Relaxed crystal structures

HfNi2Si3 (I4/mmm), relaxed in r2SCAN:
{"group": "I4/mmm", "cell": {"a": 3.597, "c": 28.181}, "sites": [["Hf", "4e", 0, 0, 0.1751], ["Ni", "8g", 0, 0.5, 0.0902], ["Si", "4e", 0, 0, 0.0416], ["Si", "4e", 0, 0, 0.3593], ["Si", "4d", 0, 0.5, 0.25]]}

LaNiSi2 (Cmcm), relaxed in PBEsol:
{"group": "Cmcm", "cell": {"a": 4.175, "b": 16.457, "c": 4.075}, "sites": [["La", "4c", 0, 0.1077, 0.25], ["Ni", "4c", 0, 0.3181, 0.25], ["Si", "4c", 0, 0.459, 0.25], ["Si", "4c", 0, 0.7503, 0.25]]}

Nb2NiSi2 (P4/mbm), relaxed in r2SCAN:
{"group": "P4/mbm", "cell": {"a": 6.186, "c": 3.743}, "sites": [["Nb", "4h", 0.173, 0.673, 0.5], ["Ni", "2a", 0, 0, 0], ["Si", "4g", 0.3665, 0.8665, 0]]}
